Relaxed crystal structures

Sm2MgSe4 (Fd-3m), relaxed in r2SCAN:
{"group": "Fd-3m", "origin": 2, "cell": {"a": 11.81}, "sites": [["Sm", "16c", 0, 0, 0], ["Mg", "8b", 0.375, 0.375, 0.375], ["Se", "32e", 0.2471, 0.2471, 0.2471]]}

Tm2MgS4 (Fd-3m), relaxed in r2SCAN:
{"group": "Fd-3m", "origin": 2, "cell": {"a": 10.998}, "sites": [["Tm", "16c", 0, 0, 0], ["Mg", "8b", 0.375, 0.375, 0.375], ["S", "32e", 0.2447, 0.2447, 0.2447]]}
